Relaxed crystal structures

TmCoH3 (Cmcm), relaxed in r2SCAN:
{"group": "Cmcm", "cell": {"a": 3.63, "b": 10.873, "c": 4.45}, "sites": [["Tm", "4c", 0, 0.1304, 0.25], ["Co", "4c", 0, 0.4186, 0.25], ["H", "4c", 0, 0.9223, 0.25], ["H", "8f", 0, 0.3154, 0.0018]]}

CaIrH3 (Cmcm), relaxed in r2SCAN:
{"group": "Cmcm", "cell": {"a": 3.718, "b": 11.661, "c": 4.751}, "sites": [["Ca", "4c", 0, 0.1376, 0.25], ["Ir", "4c", 0, 0.4318, 0.25], ["H", "4c", 0, 0.9305, 0.25], ["H", "8f", 0, 0.3242, 0.025]]}

NaPtH3 (Cmcm), relaxed in r2SCAN:
{"group": "Cmcm", "cell": {"a": 3.661, "b": 10.7, "c": 5.251}, "sites": [["Na", "4c", 0, 0.1753, 0.25], ["Pt", "4c", 0, 0.4534, 0.25], ["H", "4c", 0, 0.9453, 0.25], ["H", "8f", 0, 0.38, -0.0238]]}

KRuH3 (P63/mmc), relaxed in r2SCAN:
{"group": "P6_3/mmc", "cell": {"a": 5.664, "c": 4.974}, "sites": [["K", "2d", "1/3", "2/3", 0.75], ["Ru", "2a", 0, 0, 0], ["H", "6h", 0.1332, 0.2664, 0.25]]}

CsMgH3 (P63/mmc), relaxed in r2SCAN:
{"group": "P6_3/mmc", "cell": {"a": 6.372, "c": 5.231}, "sites": [["Cs", "2d", "1/3", "2/3", 0.75], ["Mg", "2a", 0, 0, 0], ["H", "6h", 0.135, 0.27, 0.25]]}

CsMgH3 (P63/mmc), relaxed in r2SCANh:
{"group": "P6_3/mmc", "cell": {"a": 6.371, "c": 5.23}, "sites": [["Cs", "2d", "1/3", "2/3", 0.75], ["Mg", "2a", 0, 0, 0], ["H", "6h", 0.1351, 0.2702, 0.25]]}

RbMgH3 (P63/mmc), relaxed in r2SCAN:
{"group": "P6_3/mmc", "cell": {"a": 6.074, "c": 5.198}, "sites": [["Rb", "2d", "1/3", "2/3", 0.75], ["Mg", "2a", 0, 0, 0], ["H", "6h", 0.1415, 0.283, 0.25]]}

CsMnH3 (P63/mmc), relaxed in r2SCAN:
{"group": "P6_3/mmc", "cell": {"a": 6.384, "c": 5.151}, "sites": [["Cs", "2d", "1/3", "2/3", 0.75], ["Mn", "2a", 0, 0, 0], ["H", "6h", 0.1288, 0.2576, 0.25]]}

KBeH3 (P63/mmc), relaxed in r2SCAN:
{"group": "P6_3/mmc", "cell": {"a": 5.44, "c": 4.118}, "sites": [["K", "2d", "1/3", "2/3", 0.75], ["Be", "2a", 0, 0, 0], ["H", "6h", 0.1335, 0.267, 0.25]]}

CsMgH3 (P63/mmc), relaxed in r2SCAN:
{"group": "P6_3/mmc", "cell": {"a": 6.261, "c": 20.041}, "sites": [["Cs", "2a", 0, 0, 0], ["Cs", "2b", 0, 0, 0.25], ["Cs", "4f", "1/3", "2/3", 0.1332], ["Mg", "4f", "1/3", "2/3", 0.5504], ["Mg", "4f", "1/3", "2/3", 0.6837], ["H", "6g", 0.5, 0, 0], ["H", "12k", 0.8028, 0.6056, 0.1194], ["H", "6h", 0.5306, 0.0612, 0.25]]}

CsMgH3 (Pnma), relaxed in r2SCAN:
{"group": "Pnma", "cell": {"a": 5.109, "b": 6.531, "c": 13.761}, "sites": [["Cs", "4c", 0.2784, 0.25, 0.0994], ["Mg", "4c", 0.6611, 0.25, 0.6754], ["H", "4c", 0.7974, 0.25, 0.8009], ["H", "8d", 0.7306, 0.0151, 0.6109]]}
